Relaxed structures: P42/mnm MgF2(101) on Cmce KO(111)

3 cells of MgF2(101) on 2 of KO(111), with [010] along [1-10]; the film is strained by +4.8% and −2.9% in the plane and −0.7% along its normal. The learned potential PET-MAD placed the film on the substrate, for up to three pairs of terminations. DFT then relaxed up to 6 Å on each side of the interface, with the rest of the substrate held and the rest of the film rigid, and the same atoms of each slab alone.

The interface (96 F, 40 K, 48 Mg and 40 O atoms), relaxed in r2SCAN+rVV10:
224
Lattice="4.8002 0 0 -0.3499 16.0341 0 0 0 53.76" pbc="T T F"
K 3.811 3.9 7.282
K 3.636 11.917 7.282
O 1.415 4.815 7.838
K 2.187 7.412 7.795
O 1.24 12.832 7.838
K 2.012 15.429 7.795
O 3.83 1.532 8.428
O 3.655 9.549 8.428
O 4.706 0.316 8.572
O 4.531 8.333 8.572
K 1.42 2.437 9.095
O 2.272 5.035 9.066
K 1.245 10.454 9.095
O 2.096 13.052 9.066
K -0.103 5.983 9.787
K -0.278 14 9.787
K 3.908 1.014 11.011
K 3.733 9.031 11.011
O 1.521 1.936 11.709
K 2.344 4.49 11.702
O 1.346 9.953 11.709
K 2.169 12.507 11.702
O 3.834 6.648 12.231
O 3.659 14.665 12.231
O -0.083 5.428 12.383
O -0.258 13.444 12.383
O 2.404 2.13 12.914
K 1.424 7.585 12.919
O 2.229 10.146 12.914
K 1.249 15.602 12.919
K 0.014 3.055 13.617
K -0.161 11.072 13.617
K 3.911 6.15 14.841
K 3.736 14.167 14.841
K 2.502 1.62 15.539
O 1.521 7.075 15.544
K 2.327 9.637 15.539
O 1.346 15.092 15.544
O 4.009 3.777 16.075
O 3.834 11.794 16.075
O 0.092 2.557 16.227
O -0.083 10.574 16.227
K 1.599 4.715 16.763
O 2.404 7.276 16.757
K 1.424 12.732 16.763
O 2.229 15.293 16.757
K 0.189 0.185 17.46
K 0.014 8.202 17.46
K 4.086 3.279 18.684
K 3.911 11.296 18.684
O 1.696 4.205 19.388
K 2.502 6.767 19.382
O 1.521 12.222 19.388
K 2.327 14.784 19.382
O 4.184 0.907 19.918
O 4.009 8.924 19.918
O 0.089 7.715 20.066
O -0.093 15.73 20.088
K 1.752 1.852 20.644
O 2.564 4.403 20.597
K 1.589 9.868 20.633
O 2.4 12.426 20.591
K 0.171 5.341 21.3
K 0.02 13.372 21.311
K 4.053 8.383 22.539
K 4.188 0.367 22.574
K 2.612 3.939 23.235
K 2.529 11.962 23.235
O 1.704 9.318 23.301
O 1.801 1.314 23.357
O 4.105 6.053 23.732
O 3.996 14.064 23.82
O 0.183 4.843 23.88
O 0.125 12.885 23.877
O 2.708 1.586 24.528
O 2.627 9.562 24.466
K 1.63 6.947 24.563
K 1.494 15.015 24.651
K 0.259 2.53 25.04
K 0.232 10.509 25.013
F 0.46 6.593 27.308
F 0.466 1.245 27.367
F 0.945 3.893 27.367
F 0.203 11.931 27.403
F 0.739 14.633 27.38
F 0.73 9.294 27.459
Mg 1.834 2.379 28.093
Mg 4.402 5.09 28.067
Mg 1.669 7.794 28.144
Mg 1.533 13.094 28.133
Mg 4.127 15.742 28.099
Mg 4.19 10.442 28.214
F 3.394 3.451 28.723
F 2.783 6.149 28.742
F 2.866 0.755 28.753
F 3.223 8.809 28.815
F 2.581 11.468 28.783
F 3.147 14.111 28.751
F 1.037 2.278 29.895
F 0.374 4.954 29.872
F 0.887 7.611 29.923
F 0.773 12.972 29.93
F 0.121 15.642 29.895
F 0.218 10.309 29.967
Mg 1.973 0.671 30.586
Mg 4.291 3.339 30.567
Mg 1.871 6 30.575
Mg 4.156 8.675 30.618
Mg 1.728 11.369 30.62
Mg 4.038 14.04 30.597
F 3.453 1.725 31.325
F 2.783 4.399 31.314
F 3.32 7.067 31.345
F 2.648 9.754 31.333
F 3.209 12.42 31.338
F 2.532 15.093 31.319
F 1.083 0.608 32.378
F 0.4 3.285 32.359
F 0.965 5.949 32.37
F 0.276 8.633 32.381
F 0.853 11.305 32.402
F 0.157 13.981 32.373
Mg 4.351 1.667 33.114
Mg 1.893 4.338 33.115
Mg 4.234 7.011 33.114
Mg 1.776 9.683 33.115
Mg 4.117 12.356 33.114
Mg 1.66 15.028 33.115
F 3.474 0.078 33.866
F 2.839 2.755 33.857
F 3.358 5.423 33.866
F 2.723 8.099 33.857
F 3.241 10.767 33.866
F 2.606 13.444 33.857
F 0.463 1.633 34.871
F 0.983 4.301 34.88
F 0.346 6.978 34.871
F 0.866 9.646 34.88
F 0.23 12.322 34.871
F 0.749 14.99 34.88
Mg 4.386 0.045 35.622
Mg 1.929 2.717 35.623
Mg 4.269 5.39 35.622
Mg 1.812 8.062 35.623
Mg 4.153 10.735 35.622
Mg 1.695 13.406 35.623
F 2.875 1.133 36.365
F 3.393 3.801 36.374
F 2.758 6.478 36.365
F 3.276 9.146 36.374
F 2.641 11.822 36.365
F 3.16 14.49 36.374
F 0.499 0.012 37.379
F 1.018 2.679 37.388
F 0.382 5.356 37.379
F 0.902 8.024 37.388
F 0.265 10.701 37.379
F 0.785 13.369 37.388
Mg 1.964 1.096 38.13
Mg 4.305 3.768 38.13
Mg 1.847 6.44 38.13
Mg 4.188 9.113 38.13
Mg 1.731 11.785 38.13
Mg 4.072 14.458 38.13
F 3.428 2.179 38.882
F 2.793 4.856 38.873
F 3.312 7.524 38.882
F 2.677 10.201 38.873
F 3.195 12.869 38.882
F 2.56 15.546 38.873
F 1.054 1.058 39.895
F 0.417 3.735 39.886
F 0.937 6.403 39.895
F 0.301 9.079 39.886
F 0.82 11.747 39.895
F 0.184 14.424 39.886
Mg 4.34 2.147 40.638
Mg 1.883 4.819 40.638
Mg 4.224 7.492 40.638
Mg 1.766 10.163 40.638
Mg 4.107 12.836 40.638
Mg 1.649 15.508 40.638
F 3.464 0.558 41.389
F 2.829 3.235 41.38
F 3.347 5.903 41.389
F 2.712 8.579 41.38
F 3.231 11.247 41.389
F 2.595 13.924 41.38
F 0.453 2.099 42.41
F 0.994 4.768 42.425
F 0.336 7.444 42.41
F 0.877 10.113 42.425
F 0.22 12.789 42.41
F 0.76 15.458 42.425
Mg 4.412 0.491 43.156
Mg 1.912 3.165 43.158
Mg 4.295 5.836 43.156
Mg 1.795 8.51 43.158
Mg 4.178 11.18 43.156
Mg 1.679 13.854 43.158
F 2.876 1.561 43.826
F 3.417 4.222 43.836
F 2.76 6.906 43.826
F 3.3 9.567 43.836
F 2.643 12.251 43.826
F 3.184 14.912 43.836
F 0.514 0.395 45
F 1.033 3.058 45.002
F 0.397 5.739 45
F 0.916 8.402 45.002
F 0.281 11.084 45
F 0.799 13.747 45.002
Mg 2.117 1.427 45.617
Mg 4.199 4.103 45.622
Mg 2.001 6.772 45.617
Mg 4.083 9.448 45.622
Mg 1.884 12.117 45.617
Mg 3.966 14.792 45.622
F 2.835 5.246 46.349
F 2.718 10.591 46.349
F 2.602 15.935 46.349
F 3.416 2.585 46.405
F 3.3 7.929 46.405
F 3.183 13.274 46.405

The strained slab of P42/mnm MgF2(101) alone (96 F and 48 Mg atoms), relaxed in r2SCAN+rVV10:
144
Lattice="4.8002 0 0 -0.3499 16.0341 0 0 0 33.6" pbc="T T F"
F 0.46 1.27 7.284
F 0.938 3.953 7.335
F 0.344 6.615 7.284
F 0.821 9.297 7.335
F 0.227 11.96 7.284
F 0.705 14.642 7.335
Mg 1.769 2.42 8.053
Mg 4.367 5.088 8.051
Mg 1.652 7.765 8.053
Mg 4.25 10.433 8.051
Mg 1.536 13.11 8.053
Mg 4.134 15.778 8.051
F 2.848 0.783 8.675
F 3.371 3.448 8.677
F 2.731 6.128 8.675
F 3.254 8.793 8.677
F 2.614 11.473 8.675
F 3.138 14.138 8.677
F 1.012 2.283 9.849
F 0.343 4.966 9.842
F 0.896 7.628 9.849
F 0.227 10.31 9.842
F 0.779 12.972 9.849
F 0.11 15.655 9.842
Mg 1.972 0.672 10.511
Mg 4.269 3.344 10.511
Mg 1.855 6.016 10.511
Mg 4.152 8.689 10.511
Mg 1.738 11.361 10.511
Mg 4.036 14.034 10.511
F 2.763 4.406 11.24
F 2.646 9.75 11.24
F 2.53 15.095 11.24
F 3.44 1.729 11.255
F 3.324 7.073 11.255
F 3.207 12.418 11.255
F 1.083 0.619 12.304
F 0.386 3.299 12.291
F 0.966 5.964 12.304
F 0.269 8.643 12.291
F 0.849 11.309 12.304
F 0.152 13.988 12.291
Mg 4.346 1.676 13.031
Mg 1.888 4.347 13.032
Mg 4.229 7.02 13.031
Mg 1.772 9.692 13.032
Mg 4.112 12.365 13.031
Mg 1.655 15.037 13.032
F 3.47 0.087 13.783
F 2.834 2.764 13.774
F 3.353 5.431 13.783
F 2.718 8.108 13.774
F 3.236 10.776 13.783
F 2.601 13.453 13.774
F 0.458 1.642 14.788
F 0.978 4.31 14.797
F 0.342 6.987 14.788
F 0.861 9.655 14.797
F 0.225 12.331 14.788
F 0.745 14.999 14.797
Mg 4.381 0.054 15.539
Mg 1.924 2.726 15.539
Mg 4.265 5.399 15.539
Mg 1.807 8.071 15.539
Mg 4.148 10.743 15.539
Mg 1.69 13.415 15.539
F 2.87 1.142 16.282
F 3.388 3.81 16.291
F 2.753 6.487 16.282
F 3.272 9.155 16.291
F 2.636 11.831 16.282
F 3.155 14.499 16.291
F 0.494 0.021 17.295
F 1.013 2.688 17.304
F 0.377 5.365 17.295
F 0.897 8.033 17.304
F 0.26 10.71 17.295
F 0.78 13.378 17.304
Mg 1.959 1.105 18.047
Mg 4.3 3.777 18.047
Mg 1.842 6.449 18.047
Mg 4.183 9.122 18.047
Mg 1.726 11.794 18.047
Mg 4.067 14.467 18.047
F 3.424 2.188 18.798
F 2.788 4.865 18.79
F 3.307 7.533 18.798
F 2.672 10.21 18.79
F 3.19 12.878 18.798
F 2.555 15.555 18.79
F 1.049 1.067 19.812
F 0.412 3.744 19.803
F 0.932 6.412 19.812
F 0.296 9.088 19.803
F 0.815 11.756 19.812
F 0.179 14.433 19.803
Mg 4.335 2.156 20.554
Mg 1.878 4.828 20.555
Mg 4.219 7.501 20.554
Mg 1.761 10.172 20.555
Mg 4.102 12.845 20.554
Mg 1.644 15.517 20.555
F 3.459 0.567 21.306
F 2.824 3.244 21.297
F 3.342 5.912 21.306
F 2.707 8.588 21.297
F 3.226 11.256 21.306
F 2.591 13.933 21.297
F 0.448 2.108 22.327
F 0.989 4.777 22.342
F 0.331 7.453 22.327
F 0.872 10.122 22.342
F 0.215 12.798 22.327
F 0.755 15.467 22.342
Mg 4.407 0.5 23.073
Mg 1.907 3.174 23.075
Mg 4.29 5.845 23.073
Mg 1.79 8.519 23.075
Mg 4.173 11.189 23.073
Mg 1.674 13.863 23.075
F 2.872 1.57 23.743
F 2.755 6.915 23.743
F 2.638 12.259 23.743
F 3.412 4.231 23.752
F 3.295 9.576 23.752
F 3.179 14.92 23.752
F 0.509 0.404 24.917
F 1.028 3.067 24.919
F 0.393 5.748 24.917
F 0.911 8.411 24.919
F 0.276 11.093 24.917
F 0.794 13.756 24.919
Mg 2.112 1.436 25.534
Mg 4.195 4.112 25.539
Mg 1.996 6.781 25.534
Mg 4.078 9.457 25.539
Mg 1.879 12.126 25.534
Mg 3.961 14.801 25.539
F 3.412 2.594 26.321
F 2.83 5.255 26.266
F 3.295 7.938 26.321
F 2.713 10.6 26.266
F 3.178 13.283 26.321
F 2.597 15.944 26.266
